Relaxed surfaces of Fe2GeO4 (Fd-3m)

Miller indices refer to the conventional cell with roughly a = 8.4 Å. A slab's termination, or an adsorbate's site, needn't be the most stable one. Unless it was free, the lattice is the bulk crystal's, which may come from another functional.

A (311) slab with H2O added as an adsorbate (24 Fe, 12 Ge, 2 H and 49 O atoms, net moment 2 μB), relaxed in r2SCAN+U with the first 27 atoms held:
87
Lattice="10.3116 0 0 -3.379 11.448 0 0 0 21.7668" pbc="T T F"
Fe 7.606 3.82 6.299
O 6.057 4.974 6.422
Ge 2.598 5.422 6.45
O 6.843 2.03 6.457
O -0.823 10.654 6.535
O 4.207 10.675 6.541
O 0.828 4.922 6.552
O 5.169 7.738 6.552
O 1.552 1.97 6.694
O -0.137 7.835 6.7
Ge 0.844 11.136 6.727
Fe 0.809 0.189 7.09
Fe 5.16 3.106 7.061
Fe 0.074 3.161 7.071
Fe -0.741 6.003 7.104
Fe -1.737 8.863 7.091
Fe 3.809 8.907 7.121
Ge 7.673 0.741 7.39
Ge 6.017 6.47 7.389
O 9.335 1.339 7.604
O 3.416 4.029 7.645
O 7.725 6.927 7.638
O 4.238 1.272 7.715
O 2.641 7.277 7.73
O 1.781 9.857 7.692
O 6.981 9.904 7.79
O 8.671 4.176 7.878
Fe 2.556 2.318 8.245
Fe 0.915 8.107 8.23
O 6.915 0.527 9.008
O 6.102 3.381 9
O 5.236 6.172 8.984
O 4.429 9.151 8.991
O 1.757 0.572 9.061
O 0.901 3.401 9.099
O 0.089 6.273 9.089
O -0.77 9.153 9.074
Ge 6.124 9.635 9.29
Ge 7.749 3.91 9.378
Fe 5.189 1.57 9.615
Fe 4.304 4.425 9.594
Fe -1.69 7.301 9.643
Fe 3.467 7.294 9.637
Fe -0.026 1.566 9.657
Fe 2.674 10.167 9.674
Ge -0.786 10.708 9.898
Ge 0.819 4.931 9.984
O 3.43 2.619 10.248
O 8.614 2.667 10.248
O 7.706 5.455 10.233
O 6.834 8.288 10.2
O 6.153 11.138 10.184
O 2.509 5.427 10.285
O 1.692 8.42 10.284
O 0.863 11.236 10.287
Fe 7.838 0.78 11.016
Fe 6.032 6.488 11.042
O -1.674 10.446 11.433
O -0.021 4.684 11.505
O 4.277 7.185 11.536
O 6.034 1.868 11.57
O 5.233 4.663 11.568
O -0.812 7.686 11.635
O 1.046 1.791 11.707
O 3.541 10.398 11.671
Ge 2.659 2.474 11.864
Ge 0.88 8.181 11.874
Fe 1.89 11.432 12.143
Fe -0.77 2.928 12.225
Fe -1.614 5.709 12.189
Fe 3.025 5.76 12.158
Fe 7.673 8.598 12.18
Fe 6.834 11.418 12.227
Ge 6.224 3.442 12.337
O 7.075 6.745 12.586
O 8.821 1.2 12.716
O 2.741 3.973 12.734
O 1.702 6.927 12.756
O 0.856 9.69 12.833
O 6.118 9.654 12.758
O 3.591 1.29 12.924
O 7.757 3.918 12.911
Ge 4.347 9.178 12.891
Fe -0.64 10.927 12.974
H 4.509 2.254 13.675
O 5.231 2.963 13.946
H 5.841 2.599 14.602

A (311) slab with H2O added as an adsorbate (24 Fe, 12 Ge, 2 H and 49 O atoms, net moment 2 μB), relaxed in r2SCAN+U with the first 27 atoms held:
87
Lattice="10.3116 0 0 -3.379 11.448 0 0 0 21.7668" pbc="T T F"
Fe 7.606 3.82 6.299
O 6.057 4.974 6.422
Ge 2.598 5.422 6.45
O 6.843 2.03 6.457
O -0.823 10.654 6.535
O 4.207 10.675 6.541
O 0.828 4.922 6.552
O 5.169 7.738 6.552
O 1.552 1.97 6.694
O -0.137 7.835 6.7
Ge 0.844 11.136 6.727
Fe 0.809 0.189 7.09
Fe 5.16 3.106 7.061
Fe 0.074 3.161 7.071
Fe -0.741 6.003 7.104
Fe -1.737 8.863 7.091
Fe 3.809 8.907 7.121
Ge 7.673 0.741 7.39
Ge 6.017 6.47 7.389
O 9.335 1.339 7.604
O 3.416 4.029 7.645
O 7.725 6.927 7.638
O 4.238 1.272 7.715
O 2.641 7.277 7.73
O 1.781 9.857 7.692
O 6.981 9.904 7.79
O 8.671 4.176 7.878
Fe 2.561 2.316 8.249
Fe 0.918 8.097 8.235
O 6.914 0.553 9.016
O 6.082 3.374 9.001
O 5.237 6.181 8.983
O 4.412 9.169 8.984
O 1.762 0.546 9.063
O 0.9 3.403 9.084
O 0.097 6.266 9.083
O -0.759 9.139 9.069
Ge 6.105 9.645 9.278
Ge 7.729 3.895 9.378
Fe 0.013 1.572 9.627
Fe 5.14 1.565 9.646
Fe 4.295 4.412 9.594
Fe -1.677 7.297 9.644
Fe 3.472 7.298 9.638
Fe 2.621 10.167 9.672
Ge -0.763 10.69 9.903
Ge 0.836 4.93 9.981
O 3.383 2.586 10.249
O 8.575 2.579 10.207
O 7.706 5.445 10.213
O 6.845 8.318 10.183
O 6.052 11.183 10.168
O 2.53 5.418 10.27
O 1.698 8.377 10.277
O 0.881 11.205 10.306
Fe 7.759 0.778 10.948
Fe 6.039 6.497 11.02
O -1.688 10.421 11.411
O 6.101 1.859 11.518
O -0.04 4.661 11.472
O 4.319 7.32 11.526
O 3.599 10.491 11.528
O 5.139 4.748 11.559
O -0.78 7.659 11.647
O 0.942 1.792 11.678
Ge 2.625 2.377 11.882
Ge 0.938 8.096 11.884
Fe 3.13 5.654 12.141
Fe -0.843 2.938 12.172
Fe -1.625 5.708 12.174
Fe 7.686 8.594 12.176
Fe 6.848 11.422 12.15
Fe 5.284 0.045 12.346
Ge 6.068 3.438 12.506
O 8.672 1.15 12.617
O 7.073 6.761 12.572
O 2.712 3.898 12.719
O 7.735 3.898 12.734
O 1.781 6.821 12.715
Ge 4.35 9.111 12.75
O 6.117 9.664 12.699
O 3.447 1.106 12.815
O 0.943 9.583 12.859
Fe -0.591 10.741 12.968
H 7.45 0.792 13.6
O 6.546 0.545 14
H 3.325 11.339 14.688

A (311) slab with H2O added as an adsorbate (24 Fe, 12 Ge, 2 H and 49 O atoms, net moment 4 μB), relaxed in r2SCAN+U with the first 27 atoms held:
87
Lattice="10.3116 0 0 -3.379 11.448 0 0 0 21.7668" pbc="T T F"
Fe 7.606 3.82 6.299
O 6.057 4.974 6.422
Ge 2.598 5.422 6.45
O 6.843 2.03 6.457
O -0.823 10.654 6.535
O 4.207 10.675 6.541
O 0.828 4.922 6.552
O 5.169 7.738 6.552
O 1.552 1.97 6.694
O -0.137 7.835 6.7
Ge 0.844 11.136 6.727
Fe 0.809 0.189 7.09
Fe 5.16 3.106 7.061
Fe 0.074 3.161 7.071
Fe -0.741 6.003 7.104
Fe -1.737 8.863 7.091
Fe 3.809 8.907 7.121
Ge 7.673 0.741 7.39
Ge 6.017 6.47 7.389
O 9.335 1.339 7.604
O 3.416 4.029 7.645
O 7.725 6.927 7.638
O 4.238 1.272 7.715
O 2.641 7.277 7.73
O 1.781 9.857 7.692
O 6.981 9.904 7.79
O 8.671 4.176 7.878
Fe 0.917 8.099 8.236
Fe 2.558 2.321 8.25
O 6.918 0.545 9.016
O 6.089 3.379 8.985
O 5.235 6.172 8.977
O 4.41 9.17 8.988
O 1.765 0.55 9.066
O 0.896 3.405 9.082
O 0.093 6.274 9.079
O -0.762 9.145 9.071
Ge 6.105 9.646 9.281
Ge 7.729 3.897 9.376
Fe 0.017 1.576 9.628
Fe 5.144 1.567 9.634
Fe 4.299 4.409 9.598
Fe -1.69 7.303 9.643
Fe 3.471 7.289 9.632
Fe 2.626 10.166 9.679
Ge -0.762 10.694 9.909
Ge 0.829 4.936 9.973
O 8.583 2.587 10.211
O 7.705 5.449 10.21
O 6.833 8.321 10.194
O 6.056 11.187 10.173
O 3.383 2.593 10.252
O 2.521 5.413 10.266
O 1.699 8.382 10.275
O 0.884 11.206 10.314
Fe 7.774 0.786 10.942
Fe 6.03 6.467 11.031
O -1.685 10.437 11.422
O 6.094 1.871 11.47
O -0.045 4.674 11.466
O 5.187 4.698 11.546
O 4.296 7.216 11.507
O -0.795 7.668 11.637
O 3.61 10.512 11.556
O 0.95 1.804 11.686
Ge 2.629 2.402 11.889
Ge 0.92 8.113 11.874
Fe 3.093 5.689 12.141
Fe -0.838 2.944 12.181
Fe -1.626 5.709 12.164
Fe 7.673 8.603 12.18
Fe 6.858 11.445 12.159
Fe 5.271 0.053 12.338
Ge 6.088 3.426 12.503
O 8.663 1.161 12.623
O 7.077 6.762 12.572
O 2.706 3.928 12.718
O 1.746 6.843 12.726
O 6.127 9.701 12.736
O 3.453 1.147 12.845
O 7.739 3.945 12.759
Ge 4.353 9.191 12.806
O 0.934 9.605 12.838
Fe -0.583 10.779 12.973
H 7.449 0.796 13.568
O 6.564 0.487 13.981
H 6.296 1.164 14.611

A (311) slab with H2O added as an adsorbate (24 Fe, 12 Ge, 2 H and 49 O atoms, net moment 2 μB), relaxed in r2SCAN+U with the first 27 atoms held:
87
Lattice="10.3116 0 0 -3.379 11.448 0 0 0 21.7668" pbc="T T F"
Fe 7.606 3.82 6.299
O 6.057 4.974 6.422
Ge 2.598 5.422 6.45
O 6.843 2.03 6.457
O -0.823 10.654 6.535
O 4.207 10.675 6.541
O 0.828 4.922 6.552
O 5.169 7.738 6.552
O 1.552 1.97 6.694
O -0.137 7.835 6.7
Ge 0.844 11.136 6.727
Fe 0.809 0.189 7.09
Fe 5.16 3.106 7.061
Fe 0.074 3.161 7.071
Fe -0.741 6.003 7.104
Fe -1.737 8.863 7.091
Fe 3.809 8.907 7.121
Ge 7.673 0.741 7.39
Ge 6.017 6.47 7.389
O 9.335 1.339 7.604
O 3.416 4.029 7.645
O 7.725 6.927 7.638
O 4.238 1.272 7.715
O 2.641 7.277 7.73
O 1.781 9.857 7.692
O 6.981 9.904 7.79
O 8.671 4.176 7.878
Fe 2.561 2.318 8.247
Fe 0.92 8.103 8.227
O 6.884 0.537 8.988
O 6.103 3.382 9.002
O 5.242 6.173 8.982
O 4.42 9.167 8.996
O 1.749 0.557 9.065
O 0.896 3.402 9.084
O 0.109 6.282 9.073
O -0.764 9.141 9.063
Ge 6.116 9.645 9.289
Ge 7.744 3.911 9.386
Fe -0.022 1.563 9.61
Fe 4.313 4.405 9.603
Fe 3.476 7.288 9.634
Fe 5.169 1.582 9.651
Fe -1.679 7.304 9.65
Fe 2.651 10.165 9.684
Ge -0.772 10.694 9.885
Ge 0.848 4.941 9.959
O 3.381 2.581 10.247
O 8.599 2.624 10.245
O 7.721 5.46 10.222
O 6.839 8.311 10.2
O 6.086 11.163 10.195
O 2.543 5.402 10.27
O 1.71 8.397 10.283
O 0.872 11.209 10.275
Fe 7.736 0.803 10.943
Fe 6.029 6.484 11.031
O -1.692 10.428 11.399
O 0.007 4.725 11.473
O 4.288 7.216 11.523
O 6.013 1.917 11.611
O 5.209 4.706 11.558
O -0.789 7.684 11.644
O 0.924 1.831 11.701
O 3.531 10.496 11.699
Ge 2.623 2.376 11.873
Ge 0.93 8.11 11.88
Fe 10.271 -0.001 12.131
Fe 3.108 5.681 12.145
Fe 5.198 0.061 12.194
Fe -0.819 3.021 12.162
Fe -1.611 5.726 12.178
Fe 7.646 8.608 12.192
Ge 6.123 3.48 12.508
O 7.079 6.769 12.576
O 2.778 3.878 12.745
O 1.757 6.833 12.724
O 6.112 9.728 12.742
O 3.422 1.079 12.804
O 8.776 1.203 12.814
O 7.782 3.909 12.784
Ge 4.338 9.205 12.865
O 0.944 9.598 12.858
Fe -0.623 10.7 12.973
H 8.345 1.139 13.668
H 4.384 3.326 13.938
O 5.345 3.279 14.066

A (311) slab (24 Fe, 12 Ge and 48 O atoms, net moment 4 μB), relaxed in r2SCAN+U with the first 27 atoms held:
84
Lattice="10.3116 0 0 -3.379 11.448 0 0 0 21.7668" pbc="T T F"
Fe 7.606 3.82 6.299
O 6.057 4.974 6.422
Ge 2.598 5.422 6.45
O 6.843 2.03 6.457
O -0.823 10.654 6.535
O 4.207 10.675 6.541
O 0.828 4.922 6.552
O 5.169 7.738 6.552
O 1.552 1.97 6.694
O -0.137 7.835 6.7
Ge 0.844 11.136 6.727
Fe 0.809 0.189 7.09
Fe 5.16 3.106 7.061
Fe 0.074 3.161 7.071
Fe -0.741 6.003 7.104
Fe -1.737 8.863 7.091
Fe 3.809 8.907 7.121
Ge 7.673 0.741 7.39
Ge 6.017 6.47 7.389
O 9.335 1.339 7.604
O 3.416 4.029 7.645
O 7.725 6.927 7.638
O 4.238 1.272 7.715
O 2.641 7.277 7.73
O 1.781 9.857 7.692
O 6.981 9.904 7.79
O 8.671 4.176 7.878
Fe 2.559 2.321 8.248
Fe 0.918 8.096 8.231
O 6.923 0.539 9.023
O 6.094 3.379 8.99
O 5.235 6.174 8.981
O 4.413 9.165 8.992
O 1.751 0.551 9.057
O 0.902 3.405 9.085
O 0.102 6.276 9.08
O -0.768 9.133 9.061
Ge 6.106 9.647 9.282
Ge 7.734 3.899 9.38
Fe 0.008 1.575 9.637
Fe 5.167 1.572 9.622
Fe 4.309 4.413 9.602
Fe -1.691 7.297 9.641
Fe 3.475 7.291 9.64
Fe 2.642 10.17 9.659
Ge -0.78 10.686 9.882
Ge 0.841 4.937 9.971
O 3.408 2.593 10.241
O 8.58 2.591 10.212
O 7.71 5.453 10.208
O 6.834 8.317 10.191
O 6.049 11.178 10.18
O 2.532 5.416 10.271
O 1.706 8.4 10.28
O 0.867 11.206 10.255
Fe 7.789 0.813 11.015
Fe 6.024 6.464 11.04
O -1.693 10.416 11.399
O 6.09 1.854 11.518
O -0.028 4.683 11.468
O 4.296 7.238 11.532
O 5.198 4.697 11.562
O -0.791 7.67 11.635
O 3.551 10.544 11.62
O 0.995 1.79 11.674
Ge 2.661 2.392 11.878
Ge 0.921 8.115 11.876
Fe 3.103 5.682 12.149
Fe 5.188 0.033 12.171
Fe -0.786 2.953 12.189
Fe -1.616 5.711 12.162
Fe 7.669 8.593 12.171
Fe 6.871 11.433 12.168
Ge 6.113 3.431 12.537
O 8.752 1.184 12.591
O 7.081 6.76 12.573
O 2.732 3.909 12.72
O 7.763 3.956 12.74
O 1.749 6.843 12.723
O 6.116 9.684 12.722
O 3.498 1.106 12.803
Ge 4.35 9.196 12.831
O 0.923 9.613 12.84
Fe -0.639 10.753 12.97
